Relaxed structures from a DFT study of these cases:
- the reaction MoCl5 → MoCl4* + Cl* at a full inhibitor layer of bis(dimethylamino)dimethylsilane (bound by SiMe2(NMe2)2 + H* → SiC4H12N* + C2H7N; 2.3 per nm²), less one molecule per cell, on hydroxylated monoclinic ZrO2(-111), with 4.5 bridging OH per nm²
- MoCl5 adsorbed on a full inhibitor layer of bis(dimethylamino)dimethylsilane (bound by SiMe2(NMe2)2 + H* → SiC4H12N* + C2H7N; 2.3 per nm²), less one molecule per cell, on hydroxylated monoclinic ZrO2(-111), with 4.5 bridging OH per nm²
- the reaction O-H* + MoCl5 → O-MoCl4* + HCl at a full inhibitor layer of bis(dimethylamino)dimethylsilane (bound by SiMe2(NMe2)2 + H* → SiC4H12N* + C2H7N; 2.3 per nm²), less one molecule per cell, on hydroxylated monoclinic ZrO2(-111), with 4.5 bridging OH per nm²
- the reaction O-H* + MoCl5 → O-MoCl4* + HCl at a full inhibitor layer of bis(dimethylamino)dimethylsilane (bound by SiMe2(NMe2)2 + H* → SiC4H12N* + C2H7N; 2.3 per nm²) on hydroxylated monoclinic ZrO2(-111), with 4.5 bridging OH per nm²
- MoCl5 adsorbed on a full inhibitor layer of bis(dimethylamino)dimethylsilane (bound by SiMe2(NMe2)2 + H* → SiC4H12N* + C2H7N; 2.3 per nm²) on hydroxylated monoclinic ZrO2(-111), with 4.5 bridging OH per nm²
- the reaction MoCl5 → MoCl4* + Cl* at a full inhibitor layer of bis(dimethylamino)dimethylsilane (bound by SiMe2(NMe2)2 + H* → SiC4H12N* + C2H7N; 2.3 per nm²) on hydroxylated monoclinic ZrO2(-111), with 4.5 bridging OH per nm²

They can include metastable forms and reference structures, such as a clean host or a free molecule. Learned potentials proposed many of the starting structures, and made any amorphous part.

A slab (C8Cl5H34MoN2O78Si2Zr36, net moment 1 μB), relaxed in r2SCAN+rVV10 with the first 45 atoms held:
166
Lattice="11.9703 0 0 -4.9808 11.1149 0 0 0 27.5" pbc="T T F"
H 0.136 2.003 6.001
H 6.455 5.707 6.001
H 0.808 9.414 6
H 7.439 2.711 6.131
H 1.79 6.416 6.131
H -3.862 10.115 6.135
O -0.314 2.757 6.399
O 6.005 6.461 6.4
O 0.357 10.167 6.4
O 7.946 3.331 6.665
O 2.297 7.037 6.664
O -3.355 10.739 6.665
O 10.665 0.424 7.316
O 5.014 4.129 7.315
O -0.636 7.834 7.316
O 4.149 0.677 7.63
O 8.146 0.699 7.563
Zr 9.684 2.355 7.648
O -1.501 4.382 7.631
O 2.496 4.404 7.561
Zr 4.033 6.059 7.648
O -3.155 8.109 7.562
O 4.819 8.087 7.63
Zr -1.617 9.764 7.647
Zr 3.741 2.632 8.046
Zr -1.91 6.337 8.046
Zr 4.411 10.042 8.046
Zr 6.226 0.108 8.101
Zr 0.575 3.813 8.1
Zr 6.894 7.518 8.101
O 1.751 2.014 8.175
O 8.07 5.719 8.178
O 2.42 9.424 8.178
Zr 0.501 0.4 8.405
Zr 6.821 4.106 8.405
Zr 1.17 7.811 8.405
O 5.89 2.14 8.743
O 0.24 5.845 8.743
O 6.559 9.55 8.743
O -0.659 2.231 9.026
O 5.661 5.936 9.027
O 0.01 9.641 9.027
O 8.57 3.07 9.241
O 2.919 6.775 9.241
O -2.731 10.48 9.241
O 3.795 3.005 9.974
O -1.865 6.705 9.993
O 4.463 10.399 9.995
O 6.673 0.168 10.308
O 1.018 3.88 10.304
O 7.356 7.604 10.327
O 0.25 0.3 10.547
O 6.572 4.03 10.542
O 0.912 7.729 10.537
Zr 5.562 2.033 10.844
Zr -0.102 5.731 10.852
Zr 6.22 9.439 10.855
O 4.249 0.469 11.084
O -1.397 4.164 11.094
O 4.919 7.881 11.071
Zr -0.271 2.319 11.167
Zr 6.052 6.041 11.168
Zr 0.402 9.733 11.153
Zr 8.619 3.531 11.276
Zr 2.964 7.249 11.268
Zr -2.676 10.952 11.266
O 9.737 1.72 11.386
O 4.092 5.451 11.403
O -1.574 9.144 11.407
Zr 2.775 3.875 11.547
Zr 8.428 0.157 11.585
Zr -2.857 7.556 11.602
O 1.811 1.848 11.879
O 8.126 5.563 11.908
O 2.466 9.263 11.895
O 7.301 1.977 12.046
O 1.644 5.699 12.053
O -4.014 9.389 12.146
O 4.569 2.995 12.395
O -1.076 6.675 12.442
O 5.259 10.374 12.458
O -0.24 2.664 13.187
O 6.112 6.495 13.186
O 0.44 10.135 13.176
O 8.921 3.591 13.485
O 3.248 7.327 13.487
O -2.377 11.016 13.5
O 2.442 3.753 13.624
O 8.102 0.031 13.684
O -3.144 7.457 13.736
Zr 1.504 1.763 14.031
Zr 7.823 5.444 14.042
Zr 2.162 9.144 14.042
Zr 4.56 3.34 14.345
Zr 2.05 5.696 14.338
Zr -3.646 9.439 14.316
O 5.718 1.503 14.427
Zr 7.72 2.024 14.364
O 6.575 3.888 14.409
Zr -1.068 6.853 14.438
Zr 5.222 10.693 14.418
O 0.285 0.141 14.544
O 0.035 5.111 14.452
O 0.932 7.524 14.513
Zr 4.419 0.018 14.689
O 6.414 8.877 14.655
O 9.828 1.576 14.826
Zr -1.292 3.518 14.806
O 4.16 5.333 14.771
Zr 5.014 7.268 14.774
O -1.481 9.064 14.893
O 3.315 1.826 15.044
O -2.366 5.371 15.111
O 3.971 9.132 15.09
O 0.541 2.729 15.686
O 6.768 6.347 15.729
O 1.128 10.139 15.65
H -1.306 8.911 15.841
H 1.067 3.433 16.112
O 2.031 5.165 16.323
H 7.286 6.879 16.346
O 7.715 2.019 16.367
O -3.469 9.025 16.581
H 1.083 9.871 16.572
H 5.428 4.302 16.774
H 10.881 0.443 16.913
H 1.973 7.775 16.904
H 4.348 10.637 16.869
H 4.143 3.072 17.081
H 8.18 4.491 17.207
N 3.926 6.978 17.168
Cl -0.948 7.42 17.224
Cl -1.384 11.03 17.235
N 9.945 3.297 17.281
H 3.228 8.974 17.287
C 9.907 0.294 17.392
C 4.566 4.038 17.394
Si 3.211 5.333 17.431
Si 8.876 1.858 17.485
H -2.302 5.386 17.541
C 2.87 7.968 17.496
C 9.136 4.461 17.733
H 5.56 8.185 17.798
H -0.227 2.366 17.94
H -0.22 4.137 18.004
H 5.802 6.44 17.989
C 5.071 7.24 18.065
C -0.83 3.243 18.159
Mo -2.755 9.067 18.181
H 4.951 3.855 18.401
H 5.128 10.999 18.384
H 2.594 7.907 18.554
H 8.944 4.394 18.809
C 2.425 5.267 19.119
H 4.753 7.329 19.111
C 8.075 1.877 19.165
H -1.127 3.226 19.215
H 1.511 5.862 19.171
Cl 8.155 7.291 19.174
Cl -4.14 10.591 19.179
H 7.542 0.931 19.301
H 7.342 2.678 19.264
H 2.157 4.229 19.337
Cl -1.133 9.227 19.849
H 3.096 5.595 19.917
H 8.794 1.961 19.983

A slab (C8H34N2O78Si2Zr36), relaxed in r2SCAN+rVV10 with the first 45 atoms held:
160
Lattice="11.9703 0 0 -4.9808 11.1149 0 0 0 27.5" pbc="T T F"
H 0.136 2.003 6.001
H 6.455 5.707 6.001
H 0.808 9.414 6
H 7.439 2.711 6.131
H 1.79 6.416 6.131
H -3.862 10.115 6.135
O -0.314 2.757 6.399
O 6.005 6.461 6.4
O 0.357 10.167 6.4
O 7.946 3.331 6.665
O 2.297 7.037 6.664
O -3.355 10.739 6.665
O 10.665 0.424 7.316
O 5.014 4.129 7.315
O -0.636 7.834 7.316
O 4.149 0.677 7.63
O 8.146 0.699 7.563
Zr 9.684 2.355 7.648
O -1.501 4.382 7.631
O 2.496 4.404 7.561
Zr 4.033 6.059 7.648
O -3.155 8.109 7.562
O 4.819 8.087 7.63
Zr -1.617 9.764 7.647
Zr 3.741 2.632 8.046
Zr -1.91 6.337 8.046
Zr 4.411 10.042 8.046
Zr 6.226 0.108 8.101
Zr 0.575 3.813 8.1
Zr 6.894 7.518 8.101
O 1.751 2.014 8.175
O 8.07 5.719 8.178
O 2.42 9.424 8.178
Zr 0.501 0.4 8.405
Zr 6.821 4.106 8.405
Zr 1.17 7.811 8.405
O 5.89 2.14 8.743
O 0.24 5.845 8.743
O 6.559 9.55 8.743
O -0.659 2.231 9.026
O 5.661 5.936 9.027
O 0.01 9.641 9.027
O 8.57 3.07 9.241
O 2.919 6.775 9.241
O -2.731 10.48 9.241
O 3.787 2.989 9.993
O -1.859 6.694 9.991
O 4.454 10.403 9.987
O 6.673 0.174 10.308
O 1.024 3.88 10.316
O 7.34 7.584 10.308
O 0.247 0.318 10.538
O 6.569 4.022 10.541
O 0.92 7.72 10.535
Zr 5.552 2.029 10.854
Zr -0.096 5.731 10.856
Zr 6.223 9.438 10.852
O 4.26 0.464 11.114
O -1.395 4.176 11.109
O 4.921 7.876 11.105
Zr 0.407 9.722 11.128
Zr -0.268 2.323 11.169
Zr 6.052 6.028 11.165
Zr 8.616 3.542 11.273
Zr 2.97 7.235 11.274
Zr -2.69 10.943 11.273
O 9.732 1.741 11.391
O 4.081 5.436 11.391
O -1.563 9.144 11.376
Zr 8.43 0.164 11.577
Zr 2.777 3.857 11.588
Zr -2.874 7.578 11.574
O 1.805 1.843 11.908
O 8.127 5.564 11.902
O 2.47 9.256 11.903
O 7.299 1.988 12.071
O 1.647 5.682 12.086
O -4.009 9.393 12.062
O 4.58 2.994 12.438
O -1.048 6.727 12.435
O 5.25 10.422 12.421
O -0.229 2.692 13.192
O 6.083 6.394 13.186
O 0.423 10.06 13.165
O 8.902 3.628 13.508
O 3.244 7.318 13.51
O -2.401 10.991 13.481
O 8.089 0.02 13.675
O 2.453 3.709 13.694
O -3.168 7.465 13.668
Zr 1.501 1.729 14.064
Zr 7.812 5.464 14.056
Zr 2.185 9.145 14.06
O 5.703 1.442 14.445
Zr 7.707 2.007 14.361
Zr 4.559 3.261 14.404
Zr 2.048 5.695 14.369
Zr -1.083 7.006 14.394
O 6.342 8.853 14.432
Zr -3.628 9.398 14.408
Zr 5.229 10.69 14.382
O 0.041 5.166 14.486
O 0.272 0.141 14.569
O 6.592 3.854 14.558
O 0.943 7.566 14.586
Zr -0.593 10.956 14.636
O 9.814 1.604 14.808
Zr -1.292 3.581 14.754
O 4.16 5.293 14.816
Zr 5.027 7.266 14.764
O -1.526 9.055 15.032
O -2.339 5.486 15.111
O 3.968 9.161 15.128
O 3.302 1.685 15.156
O 0.495 2.735 15.72
O 6.808 6.455 15.711
O 1.12 10.168 15.731
H 1.026 3.443 16.124
H 7.327 7.206 16.095
H 1.644 10.893 16.114
O 7.703 1.616 16.386
O 2.037 5.257 16.39
O -3.862 8.794 16.37
H 11.121 0.672 16.839
H 5.423 4.287 16.811
H -3.022 8.755 16.837
H 7.843 4.304 16.964
H 2.132 7.919 16.987
H 4.823 10.587 17.032
H 4.105 3.097 17.104
N 9.731 3.35 17.206
N 4.042 7.001 17.22
C 10.236 0.404 17.422
Si 8.923 1.744 17.447
C 4.558 4.043 17.434
H 9.169 5.39 17.37
H 3.441 9.029 17.376
Si 3.252 5.39 17.455
C 8.749 4.405 17.562
C 3.042 8.038 17.577
H -0.549 4.463 17.841
H 5.719 8.135 17.86
H -0.364 2.711 17.968
H 5.931 6.388 17.969
C -1.067 3.531 18.092
C 5.213 7.195 18.104
H 10.572 0.156 18.433
H 4.934 3.844 18.442
H 8.478 4.334 18.623
H 2.781 7.972 18.64
H -1.375 3.594 19.144
C 8.163 1.708 19.156
H 7.277 2.342 19.222
C 2.485 5.337 19.162
H 1.6 5.971 19.235
H 4.907 7.241 19.158
H 7.846 0.683 19.368
H 2.169 4.309 19.365
H 8.859 1.999 19.947
H 3.179 5.62 19.958

A slab (C8H34N2O78Si2Zr36), relaxed in r2SCAN+rVV10 with the first 45 atoms held:
160
Lattice="11.9703 0 0 -4.9808 11.1149 0 0 0 27.5" pbc="T T F"
H 0.136 2.003 6.001
H 6.455 5.707 6.001
H 0.808 9.414 6
H 7.439 2.711 6.131
H 1.79 6.416 6.131
H -3.862 10.115 6.135
O -0.314 2.757 6.399
O 6.005 6.461 6.4
O 0.357 10.167 6.4
O 7.946 3.331 6.665
O 2.297 7.037 6.664
O -3.355 10.739 6.665
O 10.665 0.424 7.316
O 5.014 4.129 7.315
O -0.636 7.834 7.316
O 4.149 0.677 7.63
O 8.146 0.699 7.563
Zr 9.684 2.355 7.648
O -1.501 4.382 7.631
O 2.496 4.404 7.561
Zr 4.033 6.059 7.648
O -3.155 8.109 7.562
O 4.819 8.087 7.63
Zr -1.617 9.764 7.647
Zr 3.741 2.632 8.046
Zr -1.91 6.337 8.046
Zr 4.411 10.042 8.046
Zr 6.226 0.108 8.101
Zr 0.575 3.813 8.1
Zr 6.894 7.518 8.101
O 1.751 2.014 8.175
O 8.07 5.719 8.178
O 2.42 9.424 8.178
Zr 0.501 0.4 8.405
Zr 6.821 4.106 8.405
Zr 1.17 7.811 8.405
O 5.89 2.14 8.743
O 0.24 5.845 8.743
O 6.559 9.55 8.743
O -0.659 2.231 9.026
O 5.661 5.936 9.027
O 0.01 9.641 9.027
O 8.57 3.07 9.241
O 2.919 6.775 9.241
O -2.731 10.48 9.241
O 3.82 3.054 9.967
O -1.869 6.725 9.993
O 4.462 10.394 10
O 6.687 0.174 10.311
O 1.014 3.896 10.303
O 7.36 7.602 10.333
O 0.236 0.301 10.546
O 0.922 7.738 10.535
O 6.582 4.037 10.558
Zr 5.561 2.032 10.843
Zr -0.116 5.756 10.869
Zr 6.233 9.429 10.852
O 4.247 0.471 10.984
O 4.914 7.877 11.045
O -1.407 4.166 11.063
Zr 0.388 9.738 11.142
Zr -0.286 2.334 11.156
Zr 6.071 6.053 11.187
Zr -2.68 10.977 11.234
Zr 8.62 3.545 11.281
Zr 2.972 7.255 11.273
O 9.721 1.712 11.386
O -1.568 9.162 11.399
Zr 2.771 3.874 11.529
O 4.125 5.443 11.469
Zr 8.425 0.147 11.584
Zr -2.818 7.559 11.648
O 1.781 1.897 11.83
O 8.148 5.588 11.947
O 2.437 9.271 11.921
O 7.286 1.965 12.081
O 1.663 5.702 12.053
O -4.005 9.389 12.131
O 4.483 2.837 12.417
O -1.073 6.673 12.439
O 5.236 10.326 12.481
O -0.279 2.655 13.191
O 6.197 6.666 13.19
O 0.387 10.195 13.178
O -2.349 11.093 13.347
O 8.979 3.567 13.437
O 3.295 7.358 13.49
O 2.462 3.765 13.634
O 8.076 0.062 13.703
O -3.016 7.554 13.848
O 6.489 3.934 13.942
Zr 1.518 1.788 13.979
Zr 7.845 5.411 14.068
Zr 2.138 9.176 14.053
Zr 7.69 2.086 14.303
Zr 4.557 3.34 14.339
Zr 2.082 5.722 14.31
Zr -3.632 9.55 14.287
O 0.246 0.215 14.436
O 0.957 7.529 14.376
Zr 5.211 10.712 14.427
O 0.068 5.076 14.513
Zr -1.028 6.792 14.563
Zr -0.668 11.101 14.694
O 5.767 1.565 14.772
Zr -1.306 3.471 14.836
O 4.194 5.35 14.779
Zr 5.054 7.309 14.754
O 6.464 8.953 14.927
O 9.732 1.523 15.026
O 3.288 1.795 15.093
O -2.363 5.302 15.147
O 3.96 9.169 15.095
O -2.116 9.901 15.548
O 0.6 2.729 15.652
O 6.753 6.268 15.73
O 0.87 9.937 15.719
O 7.917 3.242 16.017
H 1.112 3.462 16.032
H 0.459 9.161 16.148
O 2.067 5.334 16.337
H 7.302 6.82 16.297
O -1.01 7.678 16.368
H -1.514 8.51 16.439
H 5.43 4.298 16.819
H 4.044 3.151 16.957
H 2.153 7.93 17.009
N 4.065 7.035 17.231
N 10.358 3.342 17.306
H 3.462 9.069 17.344
C 4.52 4.049 17.376
Si 3.255 5.432 17.432
H 10.89 1.296 17.466
Si 8.572 3.128 17.486
H -0.051 4.765 17.497
H -1.664 5.467 17.48
H 8.555 0.643 17.578
C 3.072 8.08 17.578
C -1.081 4.622 17.835
H 0.198 2.424 17.896
H 5.741 8.143 17.9
C -0.872 2.242 17.963
H 5.916 6.38 18.02
C 5.219 7.207 18.133
H 7.08 1.352 18.211
C 8.169 1.453 18.2
H 8.064 5.448 18.211
H 4.827 3.755 18.383
C 7.971 4.453 18.648
H 2.822 8.038 18.644
H 6.923 4.286 18.898
H -1.079 4.622 18.932
H 10.822 2.164 19.021
C 2.469 5.367 19.128
H 8.528 1.302 19.22
H 1.608 6.034 19.207
H 4.901 7.261 19.182
H 2.11 4.349 19.306
H 8.539 4.447 19.582
H 3.169 5.605 19.934

A slab (C8Cl5H34MoN2O78Si2Zr36, net moment 1 μB), relaxed in r2SCAN+rVV10 with the first 45 atoms held:
166
Lattice="11.9703 0 0 -4.9808 11.1149 0 0 0 27.5" pbc="T T F"
H 0.136 2.003 6.001
H 6.455 5.707 6.001
H 0.808 9.414 6
H 7.439 2.711 6.131
H 1.79 6.416 6.131
H -3.862 10.115 6.135
O -0.314 2.757 6.399
O 6.005 6.461 6.4
O 0.357 10.167 6.4
O 7.946 3.331 6.665
O 2.297 7.037 6.664
O -3.355 10.739 6.665
O 10.665 0.424 7.316
O 5.014 4.129 7.315
O -0.636 7.834 7.316
O 4.149 0.677 7.63
O 8.146 0.699 7.563
Zr 9.684 2.355 7.648
O -1.501 4.382 7.631
O 2.496 4.404 7.561
Zr 4.033 6.059 7.648
O -3.155 8.109 7.562
O 4.819 8.087 7.63
Zr -1.617 9.764 7.647
Zr 3.741 2.632 8.046
Zr -1.91 6.337 8.046
Zr 4.411 10.042 8.046
Zr 6.226 0.108 8.101
Zr 0.575 3.813 8.1
Zr 6.894 7.518 8.101
O 1.751 2.014 8.175
O 8.07 5.719 8.178
O 2.42 9.424 8.178
Zr 0.501 0.4 8.405
Zr 6.821 4.106 8.405
Zr 1.17 7.811 8.405
O 5.89 2.14 8.743
O 0.24 5.845 8.743
O 6.559 9.55 8.743
O -0.659 2.231 9.026
O 5.661 5.936 9.027
O 0.01 9.641 9.027
O 8.57 3.07 9.241
O 2.919 6.775 9.241
O -2.731 10.48 9.241
O 3.806 3.025 9.97
O -1.861 6.717 9.989
O 4.461 10.395 9.991
O 6.673 0.181 10.312
O 1.022 3.879 10.306
O 7.351 7.605 10.321
O 0.246 0.302 10.544
O 6.57 4.028 10.547
O 0.914 7.736 10.535
Zr 5.557 2.037 10.841
Zr -0.091 5.733 10.839
Zr 6.221 9.438 10.85
O 4.244 0.458 11.038
O -1.389 4.172 11.064
O 4.915 7.878 11.067
Zr -0.284 2.32 11.177
Zr 6.058 6.035 11.197
Zr 0.393 9.741 11.157
Zr 8.623 3.568 11.27
Zr 2.969 7.253 11.268
Zr -2.675 10.953 11.27
O 9.723 1.732 11.375
O 4.103 5.436 11.449
O -1.565 9.145 11.43
Zr 2.77 3.864 11.546
Zr 8.428 0.163 11.569
Zr -2.878 7.557 11.593
O 1.796 1.849 11.879
O 8.14 5.587 11.908
O 2.454 9.27 11.897
O 1.648 5.709 12.047
O 7.304 1.987 12.071
O -4.014 9.395 12.133
O 4.487 2.858 12.399
O -1.072 6.681 12.421
O 5.252 10.395 12.438
O -0.282 2.62 13.208
O 6.147 6.567 13.183
O 0.457 10.219 13.198
O 9.02 3.633 13.423
O 3.251 7.355 13.496
O -2.365 11 13.506
O 2.445 3.768 13.627
O 8.112 0.073 13.666
O -3.132 7.473 13.723
O 6.497 3.933 13.888
Zr 1.507 1.76 14.022
Zr 2.186 9.177 14.048
Zr 7.833 5.425 14.095
Zr 7.74 2.118 14.256
Zr 4.564 3.372 14.322
Zr 2.045 5.718 14.328
Zr -3.647 9.45 14.313
O 0.035 5.131 14.428
Zr -1.058 6.893 14.377
Zr 5.219 10.72 14.392
O 0.277 0.157 14.544
O 0.926 7.561 14.508
O 6.395 8.897 14.575
Zr 4.456 0.039 14.747
O 5.808 1.606 14.729
O 4.165 5.346 14.765
Zr 5.03 7.294 14.755
Zr -1.306 3.535 14.852
O 9.742 1.559 14.98
O 3.331 1.805 15.014
O -1.513 9.087 15.005
O 3.983 9.185 15.108
O -2.316 5.458 15.155
O 0.605 2.785 15.642
O 6.734 6.316 15.72
O 1.182 10.136 15.651
O 8.002 3.403 15.898
H -1.379 8.889 15.962
H 1.123 3.496 16.059
O 2.024 5.269 16.327
H 7.259 6.883 16.31
H 1.239 10.018 16.602
H 5.402 4.291 16.803
H 4.024 3.118 16.896
H 2.082 7.889 16.948
Cl -3.802 8.912 16.945
N 3.998 6.998 17.208
Cl 3.91 0.046 17.327
H 8.504 0.659 17.29
N 10.349 3.357 17.275
C 4.488 4.011 17.338
O -1.007 8.114 17.348
H 10.882 1.304 17.418
Si 8.556 3.154 17.407
Si 3.212 5.383 17.435
H 3.388 9.023 17.36
H -0.084 4.804 17.504
H -1.725 5.47 17.538
C 2.984 8.029 17.55
C -1.109 4.63 17.847
H 7.005 1.35 17.919
C -0.9 2.242 17.937
H 0.172 2.423 17.916
H 5.637 8.134 17.942
C 8.098 1.43 17.95
H 5.854 6.38 18.039
C 5.131 7.186 18.145
H 4.787 3.684 18.337
H 7.973 5.411 18.263
C 7.91 4.386 18.629
H 2.699 7.965 18.605
Mo -1.689 9.013 18.643
H 6.869 4.168 18.869
H -1.1 4.592 18.94
H 8.411 1.2 18.97
H 10.757 2.146 18.983
C 2.433 5.3 19.124
H 1.578 5.972 19.23
H 4.784 7.214 19.184
H 2.072 4.28 19.29
H 8.475 4.346 19.564
Cl -3.147 10.553 19.66
H 3.139 5.519 19.929
Cl -2.494 7.285 19.918
Cl 0.149 9.335 19.965

A slab (C8Cl5H34MoN2O78Si2Zr36, net moment 1 μB), relaxed in r2SCAN+rVV10 with the first 45 atoms held:
166
Lattice="11.9703 0 0 -4.9808 11.1149 0 0 0 27.5" pbc="T T F"
H 0.136 2.003 6.001
H 6.455 5.707 6.001
H 0.808 9.414 6
H 7.439 2.711 6.131
H 1.79 6.416 6.131
H -3.862 10.115 6.135
O -0.314 2.757 6.399
O 6.005 6.461 6.4
O 0.357 10.167 6.4
O 7.946 3.331 6.665
O 2.297 7.037 6.664
O -3.355 10.739 6.665
O 10.665 0.424 7.316
O 5.014 4.129 7.315
O -0.636 7.834 7.316
O 4.149 0.677 7.63
O 8.146 0.699 7.563
Zr 9.684 2.355 7.648
O -1.501 4.382 7.631
O 2.496 4.404 7.561
Zr 4.033 6.059 7.648
O -3.155 8.109 7.562
O 4.819 8.087 7.63
Zr -1.617 9.764 7.647
Zr 3.741 2.632 8.046
Zr -1.91 6.337 8.046
Zr 4.411 10.042 8.046
Zr 6.226 0.108 8.101
Zr 0.575 3.813 8.1
Zr 6.894 7.518 8.101
O 1.751 2.014 8.175
O 8.07 5.719 8.178
O 2.42 9.424 8.178
Zr 0.501 0.4 8.405
Zr 6.821 4.106 8.405
Zr 1.17 7.811 8.405
O 5.89 2.14 8.743
O 0.24 5.845 8.743
O 6.559 9.55 8.743
O -0.659 2.231 9.026
O 5.661 5.936 9.027
O 0.01 9.641 9.027
O 8.57 3.07 9.241
O 2.919 6.775 9.241
O -2.731 10.48 9.241
O 3.808 3.032 9.968
O -1.857 6.72 9.997
O 4.469 10.41 9.988
O 6.676 0.18 10.307
O 1.018 3.887 10.308
O 7.358 7.607 10.322
O 0.246 0.301 10.548
O 6.572 4.03 10.547
O 0.912 7.733 10.536
Zr 5.559 2.037 10.841
Zr 6.225 9.435 10.848
Zr -0.105 5.743 10.861
O 4.245 0.461 11.026
O 4.912 7.876 11.034
O -1.4 4.174 11.056
Zr 0.395 9.738 11.142
Zr -0.279 2.328 11.173
Zr 6.059 6.044 11.18
Zr 8.622 3.556 11.271
Zr 2.97 7.253 11.265
Zr -2.673 10.954 11.262
O 9.735 1.725 11.398
O 4.108 5.441 11.444
O -1.565 9.146 11.413
Zr 2.772 3.873 11.541
Zr 8.428 0.159 11.569
Zr -2.859 7.559 11.608
O 1.804 1.855 11.864
O 8.142 5.584 11.9
O 2.456 9.275 11.879
O 7.305 1.982 12.062
O 1.647 5.706 12.052
O -4.01 9.392 12.136
O 4.493 2.87 12.4
O 5.228 10.331 12.448
O -1.076 6.682 12.475
O -0.252 2.713 13.187
O 6.167 6.621 13.164
O 0.431 10.193 13.18
O 9.005 3.626 13.446
O 3.263 7.346 13.48
O -2.323 11.004 13.486
O 2.452 3.772 13.627
O 8.103 0.066 13.672
O -3.119 7.499 13.746
O 6.511 3.921 13.943
Zr 1.526 1.779 13.994
Zr 2.201 9.171 14.021
Zr 7.846 5.439 14.053
O 0.249 0.195 14.338
Zr 7.74 2.105 14.281
Zr 4.563 3.357 14.327
Zr 2.042 5.731 14.318
Zr -3.632 9.488 14.297
O 0.921 7.582 14.442
Zr 5.226 10.713 14.394
O 0.03 5.173 14.507
Zr -1.073 6.94 14.475
O 5.789 1.553 14.676
O 4.167 5.343 14.747
Zr -0.525 11.112 14.724
Zr -1.284 3.541 14.84
Zr 5.05 7.282 14.759
O 6.46 8.918 14.79
O 9.778 1.55 14.937
O 3.325 1.783 15.031
O 3.998 9.153 15.078
O -2.344 5.434 15.157
O -1.695 9.107 15.272
O 0.626 2.781 15.626
O 1.181 10.085 15.643
O 6.709 6.227 15.666
O 7.938 3.185 16.03
H 1.141 3.493 16.044
O 2.051 5.307 16.326
H 7.247 6.633 16.369
H 0.975 9.542 16.417
O -3.581 10.074 16.589
H 5.408 4.221 16.763
H 4.005 3.082 16.905
H 2.303 8.006 16.955
H 8.854 0.337 17.206
N 4.118 6.954 17.205
H 11.099 1.202 17.347
N 10.373 3.202 17.272
C 4.495 3.975 17.318
Mo -2.241 9.323 17.345
Cl 4.164 0.143 17.409
Si 3.254 5.381 17.414
Cl -0.305 7.806 17.399
H 3.676 9.017 17.432
Si 8.613 2.825 17.459
H -0.168 4.741 17.55
H -1.85 5.29 17.563
C 3.195 8.052 17.576
H 7.268 0.823 17.787
Cl 8.557 7.323 17.774
C 8.34 1.027 17.877
C -0.783 2.134 17.901
H 0.266 2.421 17.909
C -1.184 4.491 17.875
H 5.853 7.932 17.928
H 5.908 6.163 18.023
C 5.268 7.034 18.131
H 4.813 3.672 18.319
H 7.879 4.902 18.635
H 2.884 7.967 18.624
H 8.639 0.784 18.899
H 10.87 1.964 18.935
C 7.927 3.837 18.859
H -1.183 4.438 18.969
H 6.921 3.488 19.099
C 2.479 5.322 19.109
H 1.629 6.001 19.193
H 4.932 7.1 19.173
H 2.106 4.308 19.285
Cl -2.389 9.681 19.65
H 8.534 3.714 19.76
H 7.361 9.9 19.759
Cl 6.087 10.155 19.779
H 3.183 5.545 19.914
